Relaxed crystal structures

HoBi (Fm-3m), relaxed in r2SCAN+rVV10:
{"group": "Fm-3m", "cell": {"a": 6.247}, "sites": [["Ho", "4a", 0, 0, 0], ["Bi", "4b", 0.5, 0.5, 0.5]]}

RbLi2Bi (Fm-3m), relaxed in r2SCAN+rVV10:
{"group": "Fm-3m", "cell": {"a": 7.5}, "sites": [["Bi", "4a", 0, 0, 0], ["Rb", "4b", 0.5, 0.5, 0.5], ["Li", "8c", 0.25, 0.25, 0.25]]}
